Relaxed point defects in Cu2Al2TeS3 (C2)

Each is one defect in a periodic cell, named by the atoms that it adds and removes. Nearby atoms may have rearranged, and its site needn't be the most stable one. Unless it was free, the lattice is the bulk crystal's, which may come from another functional.

One interstitial Br atom (Al12BrCu12S18Te6, charge +1), loosely relaxed in HSE06:
49
Lattice="3.6222 -8.2144 4.9291 3.6222 8.2144 4.9291 -4.8307 0 9.8501" pbc="T T T"
S 1.129 -3.901 3.609
S 1.156 1.379 3.791
Cu -0.56 -0.088 4.26
Te 3.551 -6.76 4.939
Te 3.512 4.215 4.863
Cu 1.64 -2.747 5.59
Cu 1.548 2.774 5.63
S -0.008 -1.216 6.207
Al 4.193 5.719 6.809
Al 4.251 0.22 6.893
Al 3.578 -5.668 7.236
S 2.409 7.024 7.291
S 2.413 1.487 7.351
S 2.04 -4.043 7.476
Al 0.547 5.871 7.698
Al 0.612 0.237 7.83
Al 0.246 -5.245 7.94
S -1.159 1.513 8.411
S 4.895 -1.201 8.523
Cu 3.159 -2.683 9.114
Cu 3.198 2.695 9.12
Cu -2.806 0.108 9.281
Te 1.141 -6.721 9.829
Te 1.136 -1.292 9.805
Te 1.279 4.472 9.788
Cu 5.126 0.057 10.449
Cu -0.623 2.278 10.414
Cu -0.841 -2.752 10.548
S -1.044 4.493 10.564
S 3.53 -3.898 11.11
S 3.449 1.582 11.113
S -2.485 -1.211 11.157
Al 1.747 0.243 11.736
Al 1.78 -5.182 11.772
Al 1.839 5.882 11.93
S -0.055 -3.993 12.333
S -0.061 1.421 12.373
S 0.047 7.141 12.39
Al -1.701 5.741 12.684
Al -1.915 -5.196 12.855
Al -1.898 0.173 12.852
S 2.523 -1.036 13.411
S 2.198 4.309 13.522
Cu 0.997 -2.666 13.901
Cu 0.629 2.695 14.161
Te -1.137 -1.334 14.768
Cu 2.8 0.064 15.509
S 1.139 1.568 16.113
Br 0.144 -3.874 16.54

One interstitial Br atom (Al12BrCu12S18Te6, atomic moments summing to 0.7 μB), loosely relaxed in HSE06:
49
Lattice="3.6222 -8.2144 4.9291 3.6222 8.2144 4.9291 -4.8307 0 9.8501" pbc="T T T"
S 1.249 1.49 3.576
Cu -0.425 0.039 4.23
Te 3.517 4.214 4.833
Te 3.578 -1.315 4.938
Cu 1.411 -2.579 5.358
Cu 1.613 2.695 5.605
S -0.112 -1.135 6.237
S 1.854 -4.532 6.38
S 0.048 4.279 6.495
Al 4.238 -5.254 6.825
Al 4.25 0.293 6.82
Al 4.211 5.716 6.759
S 2.409 1.465 7.382
S 2.418 6.942 7.43
Al 0.345 -5.342 7.793
Al 0.595 0.235 7.906
Al 0.607 5.748 8.094
S 4.805 4.234 8.345
Br 3.289 -3.743 8.398
S 5.076 -0.966 8.498
S -1.162 1.515 8.546
S -1.251 -3.955 8.587
Cu -2.801 -0.056 9.075
Cu 3.238 2.684 9.186
Te 1.232 -6.661 9.808
Te 1.184 -1.348 9.847
Te 1.289 4.15 9.941
Cu 3.689 -1.984 10.06
Cu -0.759 2.714 10.511
Cu -0.815 -2.8 10.561
Cu 5.281 0.031 10.628
S -2.455 -1.237 11.087
S 3.416 1.338 11.142
Al 1.839 -5.213 11.851
Al 1.693 0.101 11.863
Al 1.839 5.714 11.858
S -0.004 6.936 12.241
S -0.017 -4.026 12.328
S -0.065 1.426 12.314
Al -1.855 5.718 12.697
Al -1.854 -5.278 12.769
Al -1.88 0.173 12.79
S 2.408 -1.227 13.57
Cu 0.686 2.758 14.048
Cu 0.75 -2.757 14.098
Te -1.136 -6.828 14.71
Cu 2.875 0.082 15.452
S 1.196 -3.985 15.997
S 1.166 1.567 15.983

One interstitial Br atom (Al12BrCu12S18Te6, charge -1), loosely relaxed in HSE06:
49
Lattice="3.6222 -8.2144 4.9291 3.6222 8.2144 4.9291 -4.8307 0 9.8501" pbc="T T T"
S 1.202 1.496 3.664
Cu -0.489 0.002 4.224
Te 3.585 4.192 4.938
Te 3.496 -6.743 5.02
Cu 1.688 -2.809 5.561
Cu 1.568 2.758 5.564
S 0.006 -1.31 6.079
Al 4.304 0.244 6.832
Al 4.283 -5.248 6.952
Al 4.085 5.53 7.056
S 2.472 1.452 7.279
S 2.447 -3.978 7.389
S 2.324 6.889 7.431
Al 0.559 -5.189 7.724
Al 0.626 0.218 7.651
S -1.026 1.581 7.852
Al 0.474 5.682 7.858
S -1.083 -3.817 8.47
S 4.835 -1.113 8.573
S 4.793 4.102 8.65
Cu 3.063 -2.524 9.09
Cu 3.079 2.64 9.126
Cu -3.329 -0.487 9.505
Te 1.103 -6.723 9.649
Te 1.047 -1.135 9.83
Te 1.106 4.132 9.814
Br -1.643 1.175 10.519
Cu -0.835 -2.784 10.571
Cu 5.156 -0.025 10.612
S 3.606 -3.782 10.966
S 3.515 1.528 11.085
S -2.592 -1.532 11.41
Al 1.856 -5.109 11.467
Cu -0.552 3.17 11.45
Al 1.822 5.73 11.713
Al 1.788 0.305 11.873
S 0.032 -4.033 12.317
S 0.01 6.969 12.328
Al -1.815 0.324 12.713
Al -1.808 -5.248 12.871
S 0.241 1.52 12.891
Al -1.86 5.81 12.902
S 2.408 -1.224 13.471
Cu 0.758 -2.75 14.107
Cu 1.013 3.04 14.436
Te -1.221 -1.251 14.717
Cu 2.858 -0.022 15.452
S 1.127 -3.806 16.193
S 1.266 1.528 16.167
